Relaxed point defects in TeY4Ca2O4F6 (I4/mmm)

Each is one defect in a periodic cell, named by the atoms that it adds and removes. Nearby atoms may have rearranged, and its site needn't be the most stable one. Unless it was free, the lattice is the bulk crystal's, which may come from another functional.

One interstitial H atom (Ca10F30HO20Te5Y20, charge +1), loosely relaxed in r2SCAN:
86
Lattice="7.7331 -3.8666 0 3.8666 7.7331 0 1.9333 -1.9333 17.1388" pbc="T T T"
Te 0.09 0.017 0.003
Te 3.549 -0.011 0.015
Te 7.669 0.022 0.002
Te 3.871 3.838 0
Te 7.84 3.907 0.001
Y 5.821 -1.96 2.092
Y 1.924 1.956 2.098
Y 5.818 1.978 2.088
Y 9.675 1.952 2.078
Y 5.786 5.788 2.095
O 5.795 0.014 3.122
O 3.878 -1.929 3.159
O 7.732 -1.924 3.186
O 1.935 0.006 3.175
O 9.659 0.019 3.164
O 3.869 1.946 3.156
O 7.738 1.952 3.169
O 5.805 3.873 3.188
O 9.681 3.869 3.186
O 3.866 5.804 3.181
Y 7.746 -3.863 4.336
Y 3.874 0.009 4.304
Y 7.725 0.018 4.312
Y 3.859 3.874 4.325
Y 7.742 3.879 4.33
F 5.801 0.007 5.837
F 3.87 -1.924 5.852
F 7.733 -1.925 5.869
F 1.936 0.006 5.862
F 9.665 0.007 5.854
F 3.867 1.94 5.851
F 7.733 1.938 5.858
F 11.599 1.939 5.865
F 5.802 3.875 5.865
F 9.665 3.874 5.869
Ca 5.801 -1.924 7.227
Ca 9.666 -1.927 7.226
Ca 5.799 1.941 7.224
Ca 9.665 1.938 7.229
Ca 5.802 5.808 7.228
F 3.868 -1.926 8.567
F 7.732 -1.925 8.58
F 1.933 0.007 8.57
F 5.8 0.008 8.565
F 9.664 0.005 8.569
F 3.867 1.939 8.568
F 7.732 1.939 8.569
F 11.6 1.94 8.57
F 5.8 3.872 8.57
F 9.668 3.873 8.573
Ca 7.735 -3.858 9.915
Ca 3.866 0.007 9.914
Ca 7.732 0.008 9.916
Ca 3.865 3.871 9.911
Ca 7.735 3.874 9.912
F 3.868 -1.927 11.276
F 7.733 -1.925 11.304
F 1.934 0.009 11.276
F 5.8 0.006 11.285
F 9.665 0.005 11.281
F 3.866 1.94 11.285
F 7.735 1.942 11.274
F 11.598 1.939 11.273
F 5.799 3.873 11.275
F 9.669 3.875 11.289
Y 5.808 -1.926 12.836
Y 9.659 -1.917 12.828
Y 5.794 1.94 12.814
Y 9.677 1.945 12.811
Y 5.813 5.802 12.805
O 9.667 -3.858 13.956
O 3.87 -1.928 13.964
O 7.729 -1.918 14.019
O 5.804 0.012 13.982
O 9.673 0.017 13.972
O 7.74 1.941 13.951
O 11.615 1.935 13.957
O 3.861 1.951 13.976
O 5.801 3.869 13.96
O 9.678 3.871 13.983
Y 7.755 -3.893 15.049
Y 3.859 0.021 15.041
Y 7.72 3.856 15.046
Y 7.754 0.047 15.052
Y 11.61 0.018 15.063
H 7.286 -1.978 17.137

One interstitial H atom (Ca10F30HO20Te5Y20, atomic moments summing to 0.6 μB), loosely relaxed in r2SCAN:
86
Lattice="7.7331 -3.8666 0 3.8666 7.7331 0 1.9333 -1.9333 17.1388" pbc="T T T"
Te 3.897 0.089 0.001
Te 7.791 0.083 -0.001
Te 3.826 3.833 0.003
Te 7.626 3.908 0.002
Te 3.894 7.716 0.004
Y 5.819 -1.924 2.047
Y 5.809 1.97 2.037
Y 9.66 1.955 2.044
Y 5.796 5.815 2.041
Y 1.923 1.979 2.057
O 3.866 -1.905 3.141
O 1.934 0.023 3.142
O 5.803 0.029 3.144
O 7.742 -1.908 3.168
O 9.663 0.033 3.17
O 3.865 1.963 3.153
O 7.732 1.963 3.161
O 5.799 3.897 3.164
O 9.669 3.883 3.153
O 3.866 5.819 3.151
Y 7.735 -3.848 4.285
Y 3.869 0.028 4.276
Y 7.727 0.032 4.293
Y 3.868 3.891 4.292
Y 7.737 3.896 4.285
F 3.867 -1.912 5.849
F 1.934 0.021 5.849
F 7.733 -1.912 5.86
F 5.798 0.021 5.852
F 9.667 0.021 5.864
F 3.868 1.953 5.853
F 7.732 1.955 5.859
F 11.601 1.956 5.854
F 5.801 3.89 5.859
F 9.667 3.888 5.856
Ca 5.8 -1.912 7.213
Ca 9.667 -1.912 7.213
Ca 5.8 1.956 7.215
Ca 9.667 1.955 7.215
Ca 5.802 5.823 7.213
F 3.868 -1.911 8.569
F 7.733 -1.912 8.573
F 1.934 0.021 8.568
F 5.801 0.022 8.568
F 9.667 0.022 8.572
F 3.868 1.955 8.566
F 7.734 1.956 8.571
F 11.601 1.956 8.569
F 5.801 3.89 8.572
F 9.667 3.889 8.572
Ca 7.734 -3.845 9.928
Ca 3.867 0.022 9.926
Ca 7.733 0.023 9.925
Ca 3.867 3.89 9.925
Ca 7.735 3.89 9.927
F 3.867 -1.911 11.291
F 7.732 -1.91 11.29
F 1.933 0.024 11.281
F 5.802 0.021 11.285
F 9.666 0.023 11.283
F 3.869 1.956 11.274
F 7.734 1.957 11.282
F 11.601 1.956 11.286
F 5.801 3.891 11.287
F 9.668 3.89 11.292
Y 9.661 -1.901 12.847
Y 5.801 1.958 12.849
Y 5.804 -1.905 12.865
Y 9.672 1.963 12.856
Y 5.802 5.818 12.855
O 9.672 -3.841 13.976
O 3.868 -1.91 13.998
O 7.738 -1.907 13.999
O 5.799 0.029 13.987
O 9.666 0.03 13.98
O 3.864 1.967 13.97
O 7.733 1.964 13.976
O 11.604 1.953 13.99
O 5.801 3.887 13.989
O 9.669 3.896 14.002
Y 7.751 -3.857 15.107
Y 3.857 0.047 15.082
Y 7.743 0.038 15.103
Y 11.595 0.022 15.096
Y 7.73 3.882 15.1
H 7.22 -3.394 17.12

One interstitial H atom (Ca20F60HO40Te10Y40, charge -1), relaxed in r2SCAN:
171
Lattice="11.5997 -3.8666 0 3.8666 11.5997 0 -1.9333 -1.9333 17.1388" pbc="T T T"
Te 3.94 -0.058 0.004
Te 11.6 -0.007 0
Te 7.782 0.066 0.001
Te 3.815 3.792 0
Te 11.481 3.782 -0.001
Te 7.66 3.918 0.001
H 13.531 5.795 0.001
Te 3.943 7.604 0.002
Te 7.734 7.726 0
Y 5.803 -1.939 2.014
Y 9.67 -1.938 2.016
Y 1.933 1.926 2.014
Y 5.801 1.928 2.02
Y 9.667 1.931 2.014
Y 1.931 5.795 2.017
Y 5.799 5.796 2.014
Y 9.667 5.798 2.016
Y 13.534 5.796 1.986
Y 5.8 9.659 2.016
O 7.736 -1.933 3.143
O 11.603 -1.936 3.146
O 1.939 -0.007 3.144
O 5.803 -0.003 3.144
O 9.669 -0.005 3.145
O 3.869 1.926 3.145
O 7.732 1.931 3.144
O 11.597 1.926 3.146
O 1.932 3.862 3.145
O 5.798 3.86 3.144
O 9.662 3.865 3.143
O 13.531 3.852 3.136
O 3.865 5.789 3.142
O 7.734 5.797 3.145
O 11.591 5.797 3.136
O 5.803 7.726 3.147
O 9.665 7.731 3.146
O 13.536 7.739 3.137
O 3.877 9.66 3.136
O 7.734 9.66 3.146
Y 0.001 -0.009 4.26
Y 3.868 -0.006 4.268
Y 7.735 -0.003 4.268
Y 11.6 -0.005 4.27
Y 3.866 3.861 4.268
Y 7.733 3.863 4.268
Y 11.601 3.866 4.26
Y 3.863 7.729 4.26
Y 7.734 7.728 4.27
Y 11.604 7.728 4.26
F 9.667 -3.873 5.847
F 7.735 -1.938 5.85
F 13.534 3.864 5.847
F 3.865 5.795 5.85
F 11.602 5.795 5.847
F 3.865 9.662 5.846
F 3.868 -1.937 5.852
F 11.6 -1.939 5.852
F 1.933 -0.006 5.85
F 5.802 -0.005 5.852
F 9.667 -0.004 5.852
F 3.866 1.928 5.852
F 7.734 1.931 5.852
F 11.601 1.93 5.853
F 1.933 3.862 5.852
F 5.799 3.863 5.852
F 9.667 3.864 5.851
F 7.734 5.795 5.852
F 5.799 7.729 5.852
F 9.668 7.728 5.852
Ca 5.802 -1.938 7.205
Ca 9.667 -1.938 7.204
Ca 1.932 1.928 7.205
Ca 5.8 1.93 7.206
Ca 9.668 1.931 7.205
Ca 1.933 5.797 7.204
Ca 5.799 5.797 7.205
Ca 9.668 5.796 7.204
Ca 13.533 5.795 7.203
Ca 5.799 9.661 7.204
F 9.667 -3.872 8.567
F 3.867 -1.938 8.569
F 7.734 -1.938 8.569
F 1.933 -0.005 8.568
F 5.801 -0.004 8.569
F 9.668 -0.004 8.569
F 0 1.929 8.57
F 3.867 1.929 8.569
F 7.735 1.93 8.569
F 11.6 1.93 8.572
F 1.933 3.863 8.569
F 5.8 3.863 8.57
F 9.668 3.863 8.57
F 3.865 5.796 8.568
F 7.734 5.796 8.568
F 11.601 5.795 8.569
F 1.933 7.729 8.569
F 5.801 7.728 8.57
F 9.669 7.728 8.569
F 3.866 9.661 8.567
Ca 7.734 -3.872 9.934
Ca -0.001 -0.006 9.933
Ca 3.867 -0.004 9.932
Ca 7.735 -0.003 9.933
Ca 11.6 -0.003 9.934
Ca 3.865 3.863 9.933
Ca 7.734 3.864 9.934
Ca 11.6 3.863 9.935
Ca 3.866 7.728 9.934
Ca 7.735 7.728 9.933
F 9.667 -3.871 11.285
F 3.869 -1.937 11.286
F 7.734 -1.936 11.286
F 1.933 -0.004 11.286
F 5.8 -0.002 11.286
F 9.668 -0.002 11.287
F -0.001 1.929 11.287
F 3.866 1.931 11.287
F 7.734 1.931 11.287
F 11.6 1.932 11.292
F 1.932 3.862 11.288
F 5.8 3.863 11.286
F 9.669 3.864 11.291
F 3.866 5.797 11.286
F 7.733 5.796 11.286
F 11.601 5.795 11.291
F 1.932 7.729 11.291
F 5.801 7.73 11.287
F 9.669 7.729 11.287
F 3.867 9.661 11.286
Y 1.935 -1.938 12.87
Y 5.802 -1.936 12.87
Y 9.667 -1.937 12.868
Y 1.932 1.929 12.871
Y 5.798 1.931 12.87
Y 9.667 1.934 12.878
Y 1.929 5.796 12.878
Y 5.8 5.796 12.868
Y 9.67 5.796 12.878
Y 13.533 5.792 12.878
O 5.802 -3.864 13.995
O 9.67 -3.868 13.992
O 0.006 -1.939 13.994
O 3.869 -1.935 13.994
O 7.735 -1.937 13.993
O 1.936 -0.006 13.994
O 5.798 -0.001 13.993
O 9.663 -0.005 13.993
O -0.001 1.93 13.994
O 3.864 1.928 13.995
O 7.728 1.932 13.994
O 11.598 1.92 14.003
O 1.931 3.858 13.996
O 5.8 3.865 13.993
O 9.657 3.865 14.001
O 3.868 5.793 13.992
O 7.731 5.799 13.992
O 11.602 5.807 14.001
O 1.944 7.727 14.001
O 5.8 7.728 13.994
Y 7.736 -3.87 15.122
Y -0.001 -0.006 15.124
Y 3.867 -0.004 15.118
Y 7.733 -0.001 15.123
Y 11.596 -0.003 15.122
Y 3.865 3.864 15.125
Y 7.734 3.865 15.122
Y 3.866 7.727 15.122
Y 7.735 7.729 15.124
Y 11.6 3.864 15.153
Te -1.81 -1.858 17.137
Te 9.586 5.914 17.136
